Relaxed crystal structures

UN2 (Fm-3m), relaxed in r2SCAN:
{"group": "Fm-3m", "cell": {"a": 5.264}, "sites": [["U", "4a", 0, 0, 0], ["N", "8c", 0.25, 0.25, 0.25]]}

ThS2 (Fm-3m), relaxed in r2SCAN:
{"group": "Fm-3m", "cell": {"a": 6.68}, "sites": [["Th", "4a", 0, 0, 0], ["S", "8c", 0.25, 0.25, 0.25]]}

ThSe2 (Fm-3m), relaxed in r2SCAN:
{"group": "Fm-3m", "cell": {"a": 6.989}, "sites": [["Th", "4a", 0, 0, 0], ["Se", "8c", 0.25, 0.25, 0.25]]}

CeS2 (Fm-3m), relaxed in r2SCAN:
{"group": "Fm-3m", "cell": {"a": 6.559}, "sites": [["Ce", "4a", 0, 0, 0], ["S", "8c", 0.25, 0.25, 0.25]]}

NpS2 (Fm-3m), relaxed in r2SCAN:
{"group": "Fm-3m", "cell": {"a": 6.493}, "sites": [["Np", "4a", 0, 0, 0], ["S", "8c", 0.25, 0.25, 0.25]]}

Cu2S (Fm-3m), relaxed in r2SCAN:
{"group": "Fm-3m", "cell": {"a": 5.529}, "sites": [["S", "4a", 0, 0, 0], ["Cu", "8c", 0.25, 0.25, 0.25]]}
